Relaxed structures: NbNiB

In NbNiB, one Nb atom in 9 was replaced by Ti or Hf. All runs used one cell of 27 atoms, in which the atoms and the lattice relaxed.

NbNiB (P-62m), relaxed in r2SCAN:
{"group": "P-62m", "cell": {"a": 5.889, "c": 3.294}, "sites": [["B", "1b", 0, 0, 0.5], ["B", "2c", "1/3", "2/3", 0], ["Nb", "3g", 0, 0.5896, 0.5], ["Ni", "3f", 0, 0.2464, 0]]}

Ti substituting for Nb in NbNiB (P-62m), 1 in 9, relaxed in r2SCAN:
27
Lattice="2.934 5.1017 -3.2854 2.934 -5.1017 -3.2854 -5.8671 0 -3.2846" pbc="T T T"
Ni 0.744 -1.239 -8.236
Ni -1.434 0 -8.205
Ni 0.744 1.239 -8.236
Nb -1.193 -2.102 -6.571
B -0.009 0 -6.572
Nb 2.407 0 -6.57
B 5.846 0 -6.575
Nb -1.193 2.102 -6.571
B 0.005 -3.408 -4.936
B -2.931 -1.699 -4.92
B 2.933 -1.7 -4.926
Ni 0.719 -1.248 -4.928
Ni -1.47 0 -4.913
Ni 0.719 1.248 -4.928
B -2.931 1.699 -4.92
B 2.933 1.7 -4.926
B 0.005 3.408 -4.936
Nb 1.727 -3.003 -3.284
Nb -1.205 -2.095 -3.285
Ti -3.456 0 -3.285
B -0.015 0 -3.28
Nb 2.403 0 -3.285
Nb -1.205 2.095 -3.285
Nb 1.727 3.003 -3.284
Ni -1.46 0 -1.666
Ni 0.734 -1.236 -1.62
Ni 0.734 1.236 -1.62

Ti substituting for Nb in NbNiB (P-62m), 1 in 9, relaxed in PBEsol:
27
Lattice="2.9201 5.0751 -3.2715 2.9201 -5.0751 -3.2715 -5.8394 0 -3.2708" pbc="T T T"
Ni 0.738 -1.234 -8.2
Ni -1.426 0 -8.171
Ni 0.738 1.234 -8.2
Nb -1.189 -2.091 -6.543
B -0.005 0 -6.544
Nb 2.398 0 -6.542
B 5.823 0 -6.547
Nb -1.189 2.091 -6.543
B 0.003 -3.39 -4.915
B -2.918 -1.689 -4.9
B 2.919 -1.692 -4.905
Ni 0.714 -1.242 -4.907
Ni -1.462 0 -4.89
Ni 0.714 1.242 -4.907
B -2.918 1.689 -4.9
B 2.919 1.692 -4.905
B 0.003 3.39 -4.915
Nb 1.718 -2.987 -3.27
Nb -1.2 -2.085 -3.271
Ti -3.439 0 -3.271
B -0.01 0 -3.266
Nb 2.394 0 -3.272
Nb -1.2 2.085 -3.271
Nb 1.718 2.987 -3.27
Ni -1.452 0 -1.659
Ni 0.729 -1.231 -1.614
Ni 0.729 1.231 -1.614

Hf substituting for Nb in NbNiB (P-62m), 1 in 9, relaxed in r2SCAN:
27
Lattice="2.9415 5.134 -3.3034 2.9415 -5.134 -3.3034 -5.8829 0 -3.3032" pbc="T T T"
Ni 0.733 -1.255 -8.256
Ni 0.733 1.255 -8.256
Ni -1.441 0 -8.242
Nb -1.198 -2.104 -6.609
B 0 0 -6.609
Nb 2.419 0 -6.595
B 5.795 0 -6.601
Nb -1.198 2.104 -6.609
B -2.928 -1.745 -4.971
B 2.943 -1.709 -4.951
Ni 0.728 -1.256 -4.952
Ni -1.446 0 -4.979
Ni 0.728 1.256 -4.952
B -2.928 1.745 -4.971
B 2.943 1.709 -4.951
B 0.018 -3.393 -4.942
B 0.018 3.393 -4.942
Nb 1.74 -3.02 -3.301
Nb -1.2 -2.12 -3.304
Hf -3.473 0 -3.306
B -0.045 0 -3.305
Nb 2.4 0 -3.311
Nb -1.2 2.12 -3.304
Nb 1.74 3.02 -3.301
Ni 0.721 -1.258 -1.657
Ni 0.721 1.258 -1.657
Ni -1.44 0 -1.646

Hf substituting for Nb in NbNiB (P-62m), 1 in 9, relaxed in PBEsol:
27
Lattice="2.9284 5.1055 -3.2894 2.9284 -5.1055 -3.2894 -5.8568 0 -3.2893" pbc="T T T"
Ni 0.727 -1.249 -8.221
Ni -1.433 0 -8.209
Ni 0.727 1.249 -8.221
Nb -1.194 -2.093 -6.581
B 0.004 0 -6.58
Nb 2.41 0 -6.567
B 5.777 0 -6.574
Nb -1.194 2.093 -6.581
B -2.916 -1.735 -4.951
Ni -1.439 0 -4.955
B -2.916 1.735 -4.951
B 0.016 -3.374 -4.921
B 2.929 -1.7 -4.931
Ni 0.724 -1.249 -4.931
Ni 0.724 1.249 -4.931
B 2.929 1.7 -4.931
B 0.016 3.374 -4.921
Nb 1.73 -3.002 -3.288
Nb -1.197 -2.109 -3.29
Hf -3.455 0 -3.292
B -0.036 0 -3.291
Nb 2.393 0 -3.297
Nb -1.197 2.109 -3.29
Nb 1.73 3.002 -3.288
Ni 0.716 -1.251 -1.649
Ni -1.434 0 -1.639
Ni 0.716 1.251 -1.649
